Relaxed surfaces of SbIH2Li6 (Fm-3m)

Miller indices refer to the conventional cell with roughly a = 8.4 Å. A slab's termination, or an adsorbate's site, needn't be the most stable one. Unless it was free, the lattice is the bulk crystal's, which may come from another functional.

A (111) slab (6 H, 3 I, 18 Li and 3 Sb atoms), relaxed in r2SCAN+rVV10 with the first 10 atoms held:
30
Lattice="5.9617 0 0 -2.9808 5.163 0 0 0 27.6662" pbc="T T F"
H 0 3.442 12.008
Li 0 1.721 13.225
I 2.981 1.721 13.225
Li -1.49 4.302 13.225
Li 1.49 4.302 13.225
H 0 0 14.442
Li 1.49 0.86 15.658
Li 4.471 0.86 15.658
Sb 0 3.442 15.658
Li 2.981 3.442 15.658
H 0 0 7.491
I 0 3.442 8.185
Li 1.341 0.774 8.437
Li 4.621 0.774 8.437
Li 2.981 3.614 8.437
H 2.981 1.721 9.237
Li -1.435 2.614 10.733
Li 1.435 2.614 10.733
Li 0 5.099 10.733
Sb 0 0 10.865
H 2.981 1.721 16.84
I 0 0 18.123
Li 2.981 0.044 18.079
Li 1.529 2.559 18.079
Li 4.433 2.559 18.079
H 0 3.442 19.381
Li 0 1.824 20.525
Li -1.401 4.251 20.525
Li 1.401 4.251 20.525
Sb 2.981 1.721 20.561

A (221) slab (16 H, 8 I, 48 Li and 8 Sb atoms), relaxed in r2SCAN+rVV10:
80
Lattice="5.9617 0 0 0 17.8851 0 0 0 25.5215" pbc="T T F"
H 2.995 5.756 7.442
Li 1.916 10.894 7.355
Li 4.697 1.468 7.589
I 0.022 3.92 7.573
Li 5.775 12.708 7.593
Sb 2.957 13.232 7.879
Li 2.994 4.029 8.029
H 0.265 10.907 8.372
Li 1.657 6.293 8.548
Li 4.376 6.26 8.525
H 3.155 2.061 8.588
Li 1.547 15.46 8.699
Li 4.34 15.472 8.714
I 3.045 8.917 8.867
Li 0.031 9.11 9.25
Sb 5.945 17.733 9.281
Li 2.938 0.035 9.352
H 0.042 7.057 9.409
Li 1.358 2.384 9.657
Li 4.301 11.499 9.828
Li 1.428 11.585 9.934
Li 4.395 2.544 10.04
H 2.942 15.952 10.13
Li 0.012 4.837 10.536
Sb 2.981 4.989 10.738
Li 2.944 13.934 10.719
I 5.919 13.917 10.786
H 5.951 2.967 11.24
Li 1.526 7.506 11.266
Li 4.374 7.516 11.296
H 2.93 11.963 11.37
Li 1.453 16.366 11.467
Li 4.435 16.388 11.465
Sb 5.922 9.919 11.912
Li 5.935 0.977 12.021
Li 2.928 9.99 11.964
I 2.961 0.996 12.09
H 2.947 8.002 12.642
Li 1.467 3.437 12.678
Li 4.438 12.403 12.734
Li 4.448 3.518 12.844
Li 1.457 12.438 12.787
H 5.927 16.838 12.88
I 5.941 5.959 13.431
Li 2.954 5.978 13.501
Sb 2.941 14.921 13.61
Li 5.909 14.85 13.557
Li 1.454 8.453 14.057
Li 4.434 8.474 14.055
H 5.911 12.878 14.151
Li 1.394 17.324 14.226
H 2.97 3.988 14.281
Li 4.507 17.334 14.255
I 2.938 10.924 14.736
Sb 0 1.967 14.783
Li 5.925 10.907 14.802
Li 2.993 2.118 14.985
H 5.923 8.889 15.391
Li 1.414 4.411 15.482
Li 4.409 13.255 15.588
Li 1.32 13.342 15.693
Li 4.339 4.571 15.865
H 3.023 17.783 16.113
Li 5.919 6.921 16.169
Sb 2.964 7.107 16.24
Li 3.012 15.73 16.272
I 0.064 15.923 16.654
Li 1.359 9.368 16.808
Li 4.528 9.38 16.823
H 0.174 4.894 16.933
Li 1.395 0.695 16.996
Li 4.638 0.663 16.973
H 3.245 13.934 17.15
Li 0.013 2.927 17.493
Sb 5.938 11.608 17.643
I 3.003 3.035 17.948
Li 1.716 5.488 17.932
Li 2.794 12.132 17.929
H 0.014 1.199 18.08
Li 4.897 13.947 18.167

A (110) slab (8 H, 4 I, 24 Li and 4 Sb atoms), relaxed in r2SCAN+rVV10:
40
Lattice="5.9617 0 0 0 8.4311 0 0 0 26.2034" pbc="T T F"
Li 1.383 2.234 7.511
Li 4.578 2.234 7.511
H 2.981 2.832 7.583
I 0 4.616 7.805
Li 2.981 7.994 8.226
Li 2.981 4.42 8.537
Sb 0 0.229 8.701
H 2.981 6.298 8.829
Li 1.446 6.296 9.867
Li 4.516 6.296 9.867
Li 1.399 1.964 10.419
Li 4.563 1.964 10.419
Sb 2.981 4.046 11.46
H 0 6.239 11.546
Li 0 4.172 11.584
Li 0 8.283 11.676
I 2.981 8.322 11.71
H 0 1.96 11.82
Li 1.522 6.184 12.96
Li 4.44 6.184 12.96
Li 1.459 1.969 13.243
Li 4.503 1.969 13.243
H 2.981 6.176 14.384
I 0 4.107 14.494
Li 2.981 4.067 14.528
Li 2.981 8.388 14.619
H 2.981 2.023 14.657
Sb 0 8.261 14.743
Li 1.582 6.18 15.784
Li 4.379 6.18 15.784
Li 1.535 2.08 16.336
Li 4.426 2.08 16.336
H 0 2.083 17.375
Sb 2.981 4.444 17.503
Li 0 0.204 17.666
Li 0 3.778 17.977
I 2.981 0.4 18.398
H 0 7.047 18.621
Li 1.597 6.449 18.692
Li 4.364 6.449 18.692

A (211) slab (12 H, 6 I, 36 Li and 6 Sb atoms), relaxed in r2SCAN+rVV10:
60
Lattice="5.9617 0 0 0 14.6031 0 0 0 24.606" pbc="T T F"
Li 0.012 11.97 7.049
I 5.786 2.244 7.351
Li 4.681 4.782 7.572
Sb 0.026 9.535 7.997
Li 3.005 9.621 8.034
Li 2.631 2.502 8.151
H 5.921 13.387 8.171
H 5.757 5.954 8.3
Li 1.261 6.994 8.311
Li 4.524 7.287 8.874
Li 4.544 14.557 8.908
Li 1.281 14.498 8.985
H 2.865 0.948 9.124
Sb 2.904 4.786 9.655
I 2.95 12.139 9.671
Li 5.916 12.058 9.731
Li 0.068 4.906 9.795
H 3.081 8.522 9.79
Li 4.512 2.507 10.549
Li 1.509 9.611 10.456
Li 4.467 9.688 10.529
Li 1.342 2.497 10.732
Li 2.903 7.279 11.292
Sb 5.891 0.09 11.432
H 5.915 3.698 11.475
I 5.921 7.25 11.515
H 5.885 10.998 11.511
Li 2.933 14.478 11.492
Li 4.412 4.859 12.239
Li 1.44 12.156 12.298
Li 4.421 12.182 12.308
Li 1.431 4.876 12.367
I 2.94 2.485 13.091
H 2.935 6.038 13.13
Li 5.914 9.861 13.114
H 2.904 13.341 13.095
Sb 2.91 9.645 13.174
Li 5.884 2.457 13.314
Li 4.323 7.239 13.874
Li 1.486 0.048 14.077
Li 4.49 0.124 14.15
Li 1.531 7.229 14.057
H 0.1 1.213 14.816
Li 3.049 4.83 14.811
I 5.931 12.199 14.935
Li 2.936 12.28 14.875
Sb 5.885 4.949 14.951
H 5.846 8.788 15.482
Li 4.262 9.841 15.621
Li 1.543 2.449 15.732
Li 1.563 9.781 15.698
Li 4.242 2.742 16.295
H 2.776 3.781 16.306
H 2.94 10.952 16.435
Li 5.612 7.234 16.455
Li 0.024 0.114 16.572
Sb 3.007 0.2 16.609
Li 1.7 4.953 17.034
I 2.805 7.491 17.255
Li 2.993 12.369 17.557
